Relaxed structures: P42/nmc ZrO2(001) on Fm-3m BaSe(100)

8 cells of ZrO2(001) on 5 of BaSe(100), with [1-10] along [01-3]; the film is strained by +2.8% and +2.8% in the plane and −0.9% along its normal. The learned potential PET-MAD placed the film on the substrate, for up to three pairs of terminations. DFT then relaxed up to 6 Å on each side of the interface, with the rest of the substrate held and the rest of the film rigid, and the same atoms of each slab alone.

The interface (30 Ba, 112 O, 30 Se and 56 Zr atoms), relaxed in r2SCAN+rVV10:
228
Lattice="4.6734 9.3468 0 -9.3468 4.6734 0 0 0 50.4" pbc="T T F"
Se 0.002 0.005 6.927
Se -4.672 4.679 6.927
Se 0.002 4.679 6.927
Se -4.672 9.352 6.927
Se 0.002 9.352 6.927
Ba -2.334 2.34 6.95
Ba -7.008 7.014 6.95
Ba -2.334 7.014 6.95
Ba 2.339 7.014 6.95
Ba -2.334 11.687 6.95
Ba 0.003 0.005 10.18
Se -2.335 2.343 10.185
Ba -4.67 4.679 10.18
Ba 0.003 4.679 10.18
Se -7.008 7.017 10.185
Se -2.335 7.017 10.185
Se 2.338 7.017 10.185
Ba -4.67 9.352 10.18
Ba 0.003 9.352 10.18
Se -2.335 11.69 10.185
Se 0 0 13.5
Ba -2.337 2.337 13.5
Se -4.673 4.673 13.5
Se 0 4.673 13.5
Ba -7.01 7.01 13.5
Ba -2.337 7.01 13.5
Ba 2.337 7.01 13.5
Se -4.673 9.347 13.5
Se 0 9.347 13.5
Ba -2.337 11.684 13.5
Ba 0 0 16.805
Se -2.337 2.337 16.805
Ba -4.673 4.673 16.805
Ba 0 4.673 16.805
Se -7.01 7.01 16.805
Se -2.337 7.01 16.805
Se 2.337 7.01 16.805
Ba -4.673 9.347 16.805
Ba 0 9.347 16.805
Se -2.337 11.684 16.805
Ba -2.328 2.336 20.073
Se -9.324 4.673 20.088
Se -4.677 4.717 20.086
Ba -7.025 6.995 20.123
Ba -2.326 7.019 20.131
Ba 2.32 7.006 20.09
Se -4.688 9.3 20.102
Se -0.013 9.334 20.103
Ba -2.329 11.674 20.111
Se 0.003 4.669 20.241
Se -2.276 2.333 23.219
Se 2.313 6.957 23.273
Se -2.365 11.66 23.329
Ba -4.596 4.542 23.41
Ba -4.741 9.468 23.38
Ba 0.083 9.451 23.448
Ba -4.712 13.882 23.391
Se -2.425 7.263 23.591
Ba -0.022 4.64 23.664
Se -6.948 6.771 23.792
O -5.229 4.264 25.8
O 2.05 4.242 25.907
O -3.705 9.534 25.903
O -1.982 5.531 26.032
O 0.682 7.291 26.033
O 0.022 10.393 26.012
O -4.649 13.063 26.014
O -0.796 2.391 26.116
Zr -2.829 7.474 26.279
Zr -6.609 7.115 26.462
O -4.663 7.071 26.906
Zr -4.081 11.188 26.887
Zr -5.169 2.843 26.969
Zr 1.555 5.816 27.005
Zr -0.456 0.654 27.106
Zr -1.629 3.944 27.124
Zr 0.4 8.893 27.223
O -7.919 6.051 27.664
O -1.559 8.307 27.677
O -5.993 11.065 27.725
O -2.379 11.795 27.793
O -3.325 3.118 27.92
O 2.345 9.425 27.924
O 0.105 4.713 28.02
O -6.787 8.254 28.442
O -5.621 4.473 28.558
O -3.79 9.713 28.642
O -0.969 2.246 28.729
O -2.34 5.537 28.659
O 0.996 7.143 28.705
O -0.086 10.357 28.745
O -4.612 13.161 28.684
Zr 0.871 2.914 29.44
Zr -2.809 1.671 29.534
Zr -7.37 4.052 29.462
Zr 3.026 7.674 29.496
Zr -4.028 5.08 29.619
Zr -5.24 8.798 29.639
Zr -1.883 9.811 29.565
Zr -0.638 6.223 29.652
O -8.124 5.8 30.443
O -4.608 6.942 30.358
O -1.411 8.006 30.451
O -6.014 10.487 30.501
O -2.462 11.652 30.498
O -3.638 3.319 30.579
O -0.063 4.426 30.57
O 2.105 9.191 30.563
O -7.084 8.06 31.143
O -1.521 2.099 31.238
O -5.989 4.566 31.189
O -2.521 5.654 31.238
O -3.731 9.222 31.223
O -4.99 12.695 31.213
O 0.728 6.759 31.264
O -0.467 10.275 31.268
Zr -2.194 3.856 32.188
Zr 1.311 5.024 32.188
Zr -6.867 6.193 32.188
Zr -3.362 7.361 32.188
Zr 0.143 8.53 32.188
Zr 3.648 9.698 32.188
Zr -4.53 10.866 32.188
Zr -1.025 12.035 32.188
O -3.946 3.27 33.197
O -0.44 4.438 33.197
O -8.619 5.606 33.197
O -5.114 6.775 33.197
O -1.609 7.943 33.197
O 1.896 9.111 33.197
O -6.282 10.28 33.197
O -2.777 11.448 33.197
O -1.607 2.101 33.757
O -6.28 4.438 33.757
O -2.775 5.606 33.757
O 0.73 6.775 33.757
O -7.449 7.943 33.757
O -3.944 9.111 33.757
O -0.439 10.28 33.757
O -5.112 12.617 33.757
Zr 0.144 2.686 34.767
Zr -4.529 5.023 34.767
Zr -1.024 6.191 34.767
Zr 2.481 7.359 34.767
Zr -5.698 8.528 34.767
Zr -2.193 9.696 34.767
Zr 1.312 10.864 34.767
Zr -3.361 13.201 34.767
O -3.946 3.27 35.776
O -0.441 4.438 35.776
O -8.619 5.607 35.776
O -5.114 6.775 35.776
O -1.609 7.943 35.776
O 1.896 9.112 35.776
O -6.282 10.28 35.776
O -2.777 11.448 35.776
O -1.611 2.1 36.335
O -6.285 4.437 36.335
O -2.78 5.606 36.335
O 0.726 6.774 36.335
O -7.453 7.942 36.335
O -3.948 9.111 36.335
O -0.443 10.279 36.335
O -5.116 12.616 36.335
Zr -2.194 3.856 37.344
Zr 1.311 5.024 37.344
Zr -6.867 6.193 37.344
Zr -3.362 7.361 37.344
Zr 0.143 8.53 37.344
Zr 3.648 9.698 37.344
Zr -4.53 10.866 37.344
Zr -1.025 12.035 37.344
O -3.944 3.266 38.313
O -0.439 4.434 38.313
O -8.618 5.603 38.313
O -5.112 6.771 38.313
O -1.607 7.94 38.313
O 1.898 9.108 38.313
O -6.281 10.276 38.313
O -2.776 11.445 38.313
O -1.606 2.098 38.973
O -6.279 4.434 38.973
O -2.774 5.603 38.973
O 0.731 6.771 38.973
O -7.447 7.94 38.973
O -3.942 9.108 38.973
O -0.437 10.276 38.973
O -5.111 12.613 38.973
Zr 0.142 2.686 39.939
Zr -4.532 5.022 39.939
Zr -1.026 6.191 39.939
Zr 2.479 7.359 39.939
Zr -5.7 8.527 39.939
Zr -2.195 9.696 39.939
Zr 1.31 10.864 39.939
Zr -3.363 13.201 39.939
O -3.925 3.276 40.867
O -0.42 4.445 40.867
O -8.598 5.613 40.867
O -5.093 6.781 40.867
O -1.588 7.95 40.867
O 1.917 9.118 40.867
O -6.261 10.286 40.867
O -2.756 11.455 40.867
O -1.574 2.112 41.665
O -6.247 4.449 41.665
O -2.742 5.617 41.665
O 0.763 6.786 41.665
O -7.416 7.954 41.665
O -3.911 9.123 41.665
O -0.406 10.291 41.665
O -5.079 12.628 41.665
Zr -2.159 3.866 42.548
Zr 1.346 5.034 42.548
Zr -6.833 6.202 42.548
Zr -3.328 7.371 42.548
Zr 0.177 8.539 42.548
Zr 3.683 9.708 42.548
Zr -4.496 10.876 42.548
Zr -0.991 12.044 42.548
O -3.913 3.285 43.452
O -0.408 4.453 43.452
O -8.587 5.622 43.452
O -5.082 6.79 43.452
O -1.577 7.958 43.452
O 1.928 9.127 43.452
O -6.25 10.295 43.452
O -2.745 11.463 43.452

The strained slab of P42/nmc ZrO2(001) alone (112 O and 56 Zr atoms), relaxed in r2SCAN+rVV10:
168
Lattice="4.6734 9.3468 0 -9.3468 4.6734 0 0 0 30.72" pbc="T T F"
O -2.394 1.819 6.633
O -6.905 3.663 6.636
O -3.562 5.319 6.635
O 0.114 6.005 6.638
O -8.072 7.17 6.637
O 3.451 7.662 6.634
O -4.731 8.825 6.636
O -1.055 9.509 6.636
Zr -2.994 3.634 7.527
Zr 0.717 4.197 7.507
Zr -7.465 5.363 7.505
Zr -4.162 7.138 7.525
Zr -0.45 7.703 7.508
Zr 2.848 9.48 7.524
Zr -5.33 10.646 7.523
Zr -1.621 11.205 7.506
O 0.034 0.383 8.368
O -4.634 2.73 8.372
O -1.131 3.891 8.368
O 2.382 5.064 8.37
O -5.8 6.229 8.367
O -2.299 7.388 8.364
O 1.213 8.573 8.372
O -3.469 10.889 8.364
O -2.275 1.544 9.259
O 1.146 2.967 9.28
O -7.035 4.131 9.277
O -3.443 5.044 9.261
O -0.02 6.472 9.28
O 3.571 7.377 9.26
O -4.608 8.539 9.262
O -1.19 9.973 9.279
Zr -0.676 2.425 10.136
Zr -5.328 4.782 10.144
Zr -1.844 5.929 10.135
Zr 1.687 7.123 10.147
Zr -6.493 8.29 10.147
Zr -3.013 9.433 10.135
Zr 0.516 10.626 10.146
Zr -4.182 12.94 10.137
O 0.187 0.754 11.068
O -4.475 3.087 11.071
O -0.979 4.26 11.068
O 2.537 5.424 11.071
O -5.645 6.589 11.07
O -2.148 7.763 11.066
O 1.369 8.93 11.072
O -3.319 11.268 11.066
O -1.885 2.022 11.891
O -6.535 4.352 11.9
O -3.052 5.527 11.891
O 0.479 6.691 11.901
O -7.701 7.859 11.901
O -4.223 9.031 11.891
O -0.691 10.195 11.9
O -5.391 12.537 11.891
Zr -2.163 3.87 12.847
Zr 1.342 5.038 12.847
Zr -6.837 6.207 12.847
Zr -3.332 7.375 12.847
Zr 0.173 8.543 12.847
Zr 3.678 9.712 12.847
Zr -4.5 10.88 12.847
Zr -0.995 12.049 12.847
O -3.915 3.284 13.856
O -0.41 4.452 13.856
O -8.589 5.62 13.856
O -5.084 6.788 13.856
O -1.578 7.957 13.856
O 1.927 9.125 13.856
O -6.252 10.294 13.856
O -2.747 11.462 13.856
O -1.577 2.115 14.416
O -6.25 4.452 14.416
O -2.745 5.62 14.416
O 0.76 6.789 14.416
O -7.418 7.957 14.416
O -3.913 9.125 14.416
O -0.408 10.294 14.416
O -5.082 12.63 14.416
Zr 0.174 2.7 15.426
Zr -4.499 5.036 15.426
Zr -0.994 6.205 15.426
Zr 2.511 7.373 15.426
Zr -5.667 8.542 15.426
Zr -2.162 9.71 15.426
Zr 1.343 10.878 15.426
Zr -3.331 13.215 15.426
O -3.915 3.284 16.436
O -0.41 4.452 16.436
O -8.589 5.62 16.436
O -5.084 6.789 16.436
O -1.579 7.957 16.436
O 1.926 9.126 16.436
O -6.252 10.294 16.436
O -2.747 11.462 16.436
O -1.581 2.114 16.994
O -6.254 4.451 16.994
O -2.749 5.619 16.994
O 0.756 6.788 16.994
O -7.423 7.956 16.994
O -3.918 9.124 16.994
O -0.412 10.293 16.994
O -5.086 12.63 16.994
Zr -2.163 3.87 18.003
Zr 1.342 5.038 18.003
Zr -6.837 6.207 18.003
Zr -3.332 7.375 18.003
Zr 0.173 8.543 18.003
Zr 3.678 9.712 18.003
Zr -4.5 10.88 18.003
Zr -0.995 12.049 18.003
O -3.914 3.28 18.972
O -0.409 4.448 18.972
O -8.587 5.617 18.972
O -5.082 6.785 18.972
O -1.577 7.954 18.972
O 1.928 9.122 18.972
O -6.251 10.29 18.972
O -2.745 11.459 18.972
O -1.575 2.112 19.632
O -6.249 4.448 19.632
O -2.744 5.617 19.632
O 0.761 6.785 19.632
O -7.417 7.953 19.632
O -3.912 9.122 19.632
O -0.407 10.29 19.632
O -5.08 12.627 19.632
Zr 0.172 2.699 20.598
Zr -4.501 5.036 20.598
Zr -0.996 6.204 20.598
Zr 2.509 7.373 20.598
Zr -5.67 8.541 20.598
Zr -2.164 9.71 20.598
Zr 1.341 10.878 20.598
Zr -3.333 13.215 20.598
O -3.894 3.29 21.526
O -0.389 4.459 21.526
O -8.568 5.627 21.526
O -5.063 6.795 21.526
O -1.558 7.964 21.526
O 1.947 9.132 21.526
O -6.231 10.3 21.526
O -2.726 11.469 21.526
O -1.544 2.126 22.324
O -6.217 4.463 22.324
O -2.712 5.631 22.324
O 0.793 6.8 22.324
O -7.385 7.968 22.324
O -3.88 9.136 22.324
O -0.375 10.305 22.324
O -5.049 12.642 22.324
Zr -2.129 3.88 23.207
Zr 1.376 5.048 23.207
Zr -6.802 6.216 23.207
Zr -3.297 7.385 23.207
Zr 0.208 8.553 23.207
Zr 3.713 9.721 23.207
Zr -4.466 10.89 23.207
Zr -0.961 12.058 23.207
O -3.883 3.299 24.11
O -0.378 4.467 24.11
O -8.556 5.635 24.11
O -5.051 6.804 24.11
O -1.546 7.972 24.11
O 1.959 9.141 24.11
O -6.22 10.309 24.11
O -2.715 11.477 24.11
